Relaxed structures: I41/amd HfSiO4(101) on F-43m BeTe(110)

3 cells of HfSiO4(101) on 4 of BeTe(110), with [1-1-1] along [001]; the film is strained by +4.0% and −0.6% in the plane and −1.4% along its normal. The learned potential PET-MAD placed the film on the substrate, for up to three pairs of terminations. DFT then relaxed up to 6 Å on each side of the interface, with the rest of the substrate held and the rest of the film rigid, and the same atoms of each slab alone.

The interface (40 Be, 30 Hf, 120 O, 30 Si and 40 Te atoms), relaxed in r2SCAN+rVV10:
260
Lattice="0 5.6448 0 -15.966 0 0 0 0 56" pbc="T T F"
Te -15.961 1.301 7.442
Te -11.969 1.301 7.442
Te -7.978 1.301 7.442
Te -3.986 1.301 7.442
Be -13.965 2.413 8.083
Be -9.974 2.413 8.083
Be -5.982 2.413 8.083
Be -1.99 2.413 8.083
Be -15.964 0.013 9.524
Be -11.972 0.013 9.524
Be -7.981 0.013 9.524
Be -3.989 0.013 9.524
Te -13.968 4.237 9.606
Te -9.976 4.237 9.606
Te -5.985 4.237 9.606
Te -1.993 4.237 9.606
Te -15.964 1.399 11.571
Te -11.973 1.399 11.571
Te -7.981 1.399 11.571
Te -3.989 1.399 11.571
Be -13.968 2.812 11.597
Be -9.977 2.812 11.597
Be -5.985 2.812 11.597
Be -1.994 2.812 11.597
Be -11.975 0 13.567
Be -7.983 0 13.567
Be -3.991 0 13.567
Be 0 0 13.567
Te -13.97 4.234 13.567
Te -9.979 4.234 13.567
Te -5.987 4.234 13.567
Te -1.996 4.234 13.567
Te -11.975 1.411 15.563
Te -7.983 1.411 15.563
Te -3.991 1.411 15.563
Te 0 1.411 15.563
Be -13.97 2.822 15.563
Be -9.979 2.822 15.563
Be -5.987 2.822 15.563
Be -1.996 2.822 15.563
Be -11.975 0 17.559
Be -7.983 0 17.559
Be -3.991 0 17.559
Be 0 0 17.559
Te -13.97 4.234 17.559
Te -9.979 4.234 17.559
Te -5.987 4.234 17.559
Te -1.996 4.234 17.559
Te -11.975 1.411 19.554
Te -7.983 1.411 19.554
Te -3.991 1.411 19.554
Te 0 1.411 19.554
Be -13.97 2.822 19.554
Be -9.979 2.822 19.554
Be -5.987 2.822 19.554
Be -1.996 2.822 19.554
Be -15.935 0.004 21.543
Te -5.999 4.221 21.527
Te -1.98 4.245 21.537
Be -7.998 5.604 21.503
Be -4 5.623 21.503
Be -11.974 0.061 21.617
Te -13.949 4.245 21.571
Te -9.996 4.221 21.558
Te -4.018 1.473 23.442
Te -7.986 1.344 23.511
Te -15.921 1.473 23.548
Be -10.039 2.723 23.499
Be -6.027 2.832 23.538
Be -2.001 2.809 23.509
Be -13.838 2.833 23.562
Te -11.971 1.33 23.69
Be -4.072 5.365 24.963
Be -7.916 5.21 25.098
Be -15.942 5.398 25.163
Te -2.055 4.266 25.484
Te -5.919 4.091 25.624
Te -9.752 3.795 25.672
Te -14.058 4.094 25.818
Be -11.813 4.569 26.716
O -11.882 5.231 28.078
O -4.559 0.023 28.279
O -6.693 1.482 28.273
O -15.255 1.836 28.337
Hf -13.876 0.491 28.388
Hf -8.457 2.397 28.35
Hf -3.141 4.244 28.37
O -1.387 3.29 28.457
O -10.003 3.658 28.627
O -1.935 0.243 28.684
O -12.601 2.09 28.655
O -7.351 4.07 28.685
Si -5.269 1.267 29.013
O -9.596 0.749 29.057
O -4.311 2.649 29.079
Si -15.915 3.116 29.097
O -14.928 4.489 29.128
Si -10.555 5.057 29.115
Si -2.01 0.212 30.268
Si -12.625 2.093 30.255
Si -7.341 3.983 30.277
O -13.564 0.7 30.398
O -8.236 2.583 30.427
O -2.997 4.519 30.436
O -5.394 1.108 30.668
O -15.964 2.947 30.735
O -10.84 5.011 30.718
O -11.206 2.068 31.042
O -13.203 3.397 31.037
O -5.91 3.925 31.046
O -0.59 0.117 31.069
O -2.553 1.533 31.055
O -7.927 5.271 31.078
Hf -9.404 1.063 31.397
Hf -4.1 2.915 31.361
Hf -14.749 4.775 31.4
Hf -6.123 0.043 32.397
Hf -0.819 1.909 32.416
Hf -11.463 3.812 32.414
O -14.931 0.969 32.741
O -9.612 2.868 32.74
O -2.319 3.332 32.749
O -7.655 1.441 32.761
O -4.299 4.729 32.758
O -12.98 5.201 32.758
O -4.844 1.865 33.007
O -15.481 3.746 33.02
O -10.166 5.637 33.016
O -1.902 0.353 33.516
Si -13.503 0.9 33.518
O -12.546 2.235 33.516
Si -8.181 2.782 33.518
O -7.224 4.117 33.516
Si -2.859 4.664 33.518
O -5.909 0.364 34.624
Si -4.954 1.7 34.623
O -0.587 2.246 34.624
Si -15.598 3.582 34.623
O -11.231 4.128 34.624
Si -10.276 5.464 34.623
O -13.626 0.731 35.123
O -8.304 2.613 35.123
O -2.982 4.494 35.123
O -10.81 1.134 35.421
O -3.527 1.642 35.411
O -5.488 3.016 35.421
O -14.171 3.524 35.411
O -0.166 4.897 35.421
O -8.849 5.406 35.411
Hf -1.67 0.698 35.712
Hf -12.314 2.579 35.712
Hf -6.992 4.461 35.712
Hf -9.056 1.545 36.776
Hf -3.734 3.427 36.776
Hf -14.378 5.309 36.776
O -7.198 0.605 37.078
O -15.884 1.109 37.068
O -1.876 2.487 37.078
O -10.562 2.99 37.068
O -12.52 4.369 37.078
O -5.24 4.872 37.068
O -13.067 1.515 37.367
O -7.745 3.397 37.367
O -2.423 5.279 37.367
Si -5.772 0.544 37.867
O -4.815 1.878 37.865
Si -0.45 2.425 37.867
O -15.459 3.76 37.865
Si -11.094 4.307 37.867
O -10.137 5.642 37.865
O -14.145 0.008 38.973
Si -13.189 1.344 38.972
O -8.822 1.889 38.973
Si -7.867 3.225 38.972
O -3.5 3.771 38.973
Si -2.545 5.107 38.972
O -5.895 0.374 39.471
O -0.573 2.256 39.471
O -11.217 4.138 39.471
O -3.079 0.778 39.77
O -11.762 1.286 39.76
O -13.723 2.659 39.77
O -6.44 3.167 39.76
O -8.401 4.541 39.77
O -1.118 5.049 39.76
Hf -9.906 0.341 40.061
Hf -4.584 2.223 40.061
Hf -15.228 4.104 40.061
Hf -1.325 1.189 41.125
Hf -11.969 3.071 41.125
Hf -6.647 4.952 41.125
O -15.433 0.249 41.426
O -8.153 0.752 41.417
O -10.111 2.13 41.426
O -2.831 2.634 41.417
O -4.789 4.012 41.426
O -13.475 4.516 41.417
O -5.336 1.159 41.716
O -0.014 3.041 41.716
O -10.659 4.922 41.716
Si -14.007 0.187 42.215
O -13.05 1.522 42.214
Si -8.685 2.069 42.215
O -7.728 3.403 42.214
Si -3.364 3.95 42.215
O -2.406 5.285 42.214
Si -5.458 0.987 43.32
O -1.092 1.533 43.322
Si -0.136 2.869 43.32
O -11.736 3.414 43.322
Si -10.78 4.75 43.32
O -6.414 5.296 43.322
O -14.13 0.018 43.82
O -8.808 1.899 43.82
O -3.486 3.781 43.82
O -11.317 0.439 44.081
O -4.021 0.923 44.079
O -5.995 2.321 44.081
O -14.665 2.804 44.079
O -0.673 4.202 44.081
O -9.343 4.686 44.079
Hf -12.842 1.835 44.437
Hf -7.52 3.717 44.437
Hf -2.198 5.598 44.437
Hf -9.536 0.868 45.456
Hf -4.214 2.749 45.456
Hf -14.858 4.631 45.456
O -0.446 0.339 45.768
O -2.42 1.735 45.77
O -11.09 2.221 45.768
O -13.064 3.617 45.77
O -5.768 4.103 45.768
O -7.742 5.498 45.77
O -13.593 0.774 46.169
O -8.271 2.656 46.169
O -2.949 4.537 46.169
O -5.36 1.126 46.383
O -0.038 3.008 46.383
O -10.682 4.89 46.383
Si -1.008 1.638 46.56
Si -11.652 3.519 46.56
Si -6.33 5.401 46.56
Si -13.698 0.623 47.837
O -9.352 1.125 47.762
Si -8.376 2.504 47.837
O -4.03 3.007 47.762
Si -3.054 4.386 47.837
O -14.674 4.888 47.762
O -1.038 1.587 48.138
O -11.682 3.469 48.138
O -6.36 5.35 48.138
Hf -5.183 1.374 48.378
Hf -15.827 3.256 48.378
Hf -10.505 5.137 48.378
O -3.748 0 48.563
O -12.28 0.385 48.564
O -14.392 1.882 48.563
O -6.958 2.266 48.564
O -9.07 3.764 48.563
O -1.637 4.148 48.564

The strained slab of I41/amd HfSiO4(101) alone (30 Hf, 120 O and 30 Si atoms), relaxed in r2SCAN+rVV10:
180
Lattice="0 5.6448 0 -15.966 0 0 0 0 33.6" pbc="T T F"
O -4.562 0.008 6.648
O -6.675 1.502 6.646
O -15.205 1.89 6.648
O -1.354 3.383 6.646
O -9.883 3.772 6.648
O -11.998 5.265 6.646
Hf -13.777 0.507 6.839
Hf -8.455 2.388 6.839
Hf -3.133 4.27 6.839
O -1.955 0.291 7.091
O -12.599 2.173 7.091
O -7.277 4.055 7.091
Si -5.26 1.263 7.385
Si -15.904 3.145 7.385
Si -10.582 5.027 7.385
O -9.607 0.76 7.464
O -4.286 2.641 7.464
O -14.929 4.523 7.464
Si -1.989 0.243 8.669
Si -12.633 2.124 8.669
Si -7.311 4.006 8.669
O -13.602 0.753 8.835
O -8.28 2.634 8.835
O -2.958 4.516 8.835
O -5.375 1.103 9.046
O -0.053 2.984 9.046
O -10.697 4.866 9.046
O -0.578 0.144 9.459
O -2.556 1.538 9.461
O -11.222 2.026 9.459
O -13.2 3.42 9.461
O -5.9 3.907 9.459
O -7.878 5.302 9.461
Hf -9.424 1.02 9.77
Hf -4.102 2.902 9.77
Hf -14.746 4.784 9.77
Hf -6.122 0.047 10.789
Hf -0.8 1.929 10.789
Hf -11.444 3.81 10.789
O -14.935 0.967 11.139
O -7.643 1.448 11.139
O -9.613 2.849 11.139
O -2.321 3.329 11.139
O -4.291 4.731 11.139
O -12.965 5.211 11.139
O -4.84 1.861 11.393
O -15.484 3.742 11.393
O -10.162 5.624 11.393
O -1.897 0.355 11.9
Si -13.499 0.902 11.902
O -12.541 2.236 11.9
Si -8.177 2.784 11.902
O -7.219 4.118 11.9
Si -2.855 4.665 11.902
O -5.905 0.366 13.008
Si -4.949 1.702 13.007
O -0.583 2.248 13.008
Si -15.593 3.584 13.007
O -11.227 4.129 13.008
Si -10.271 5.465 13.007
O -13.621 0.733 13.506
O -8.299 2.614 13.506
O -2.977 4.496 13.506
O -10.805 1.136 13.805
O -3.523 1.644 13.795
O -5.483 3.017 13.805
O -14.167 3.526 13.795
O -0.161 4.899 13.805
O -8.845 5.407 13.795
Hf -1.666 0.699 14.096
Hf -12.31 2.581 14.096
Hf -6.988 4.463 14.096
Hf -9.051 1.547 15.16
Hf -3.729 3.429 15.16
Hf -14.373 5.31 15.16
O -7.193 0.607 15.461
O -15.88 1.11 15.452
O -1.871 2.488 15.461
O -10.558 2.992 15.452
O -12.515 4.37 15.461
O -5.236 4.874 15.452
O -13.063 1.517 15.751
O -7.741 3.399 15.751
O -2.419 5.28 15.751
O -4.81 1.88 16.249
O -15.454 3.761 16.249
O -10.132 5.643 16.249
Si -5.768 0.545 16.25
Si -0.446 2.427 16.25
Si -11.09 4.309 16.25
O -14.14 0.009 17.357
Si -13.184 1.345 17.356
O -8.818 1.891 17.357
Si -7.862 3.227 17.356
O -3.496 3.773 17.357
Si -2.54 5.109 17.356
O -5.891 0.376 17.855
O -0.569 2.258 17.855
O -11.213 4.139 17.855
O -11.758 1.287 18.144
O -6.436 3.169 18.144
O -1.114 5.051 18.144
O -3.075 0.779 18.154
O -13.718 2.661 18.154
O -8.396 4.542 18.154
Hf -9.901 0.343 18.445
Hf -4.579 2.224 18.445
Hf -15.223 4.106 18.445
Hf -1.321 1.19 19.509
Hf -11.964 3.072 19.509
Hf -6.643 4.954 19.509
O -15.428 0.25 19.81
O -8.149 0.754 19.801
O -10.106 2.132 19.81
O -2.827 2.635 19.801
O -4.784 4.013 19.81
O -13.471 4.517 19.801
O -5.332 1.16 20.1
O -0.01 3.042 20.1
O -10.654 4.924 20.1
Si -14.003 0.189 20.599
O -13.045 1.523 20.598
Si -8.681 2.07 20.599
O -7.723 3.405 20.598
Si -3.359 3.952 20.599
O -2.401 5.287 20.598
Si -5.453 0.989 21.704
O -1.087 1.534 21.706
Si -0.131 2.87 21.704
O -11.731 3.416 21.706
Si -10.775 4.752 21.704
O -6.409 5.298 21.706
O -14.126 0.019 22.204
O -8.804 1.901 22.204
O -3.482 3.783 22.204
O -11.312 0.441 22.465
O -4.017 0.924 22.462
O -5.99 2.322 22.465
O -14.661 2.806 22.462
O -0.668 4.204 22.465
O -9.339 4.687 22.462
Hf -12.837 1.837 22.821
Hf -7.515 3.718 22.821
Hf -2.193 5.6 22.821
Hf -9.531 0.869 23.84
Hf -4.209 2.751 23.84
Hf -14.853 4.633 23.84
O -0.442 0.341 24.152
O -2.416 1.736 24.154
O -11.086 2.223 24.152
O -13.06 3.618 24.154
O -5.764 4.104 24.152
O -7.738 5.5 24.154
O -13.589 0.776 24.553
O -8.267 2.657 24.553
O -2.945 4.539 24.553
O -5.355 1.128 24.767
O -0.033 3.01 24.767
O -10.677 4.891 24.767
Si -1.003 1.639 24.944
Si -11.647 3.521 24.944
Si -6.325 5.402 24.944
O -9.348 1.127 26.146
O -4.026 3.008 26.146
O -14.67 4.89 26.146
Si -13.693 0.624 26.221
Si -8.371 2.506 26.221
Si -3.049 4.387 26.221
O -1.034 1.589 26.522
O -11.678 3.47 26.522
O -6.356 5.352 26.522
Hf -5.178 1.376 26.762
Hf -15.822 3.257 26.762
Hf -10.501 5.139 26.762
O -3.743 0.002 26.947
O -12.276 0.386 26.948
O -14.387 1.883 26.947
O -6.954 2.268 26.948
O -9.065 3.765 26.947
O -1.632 4.149 26.948
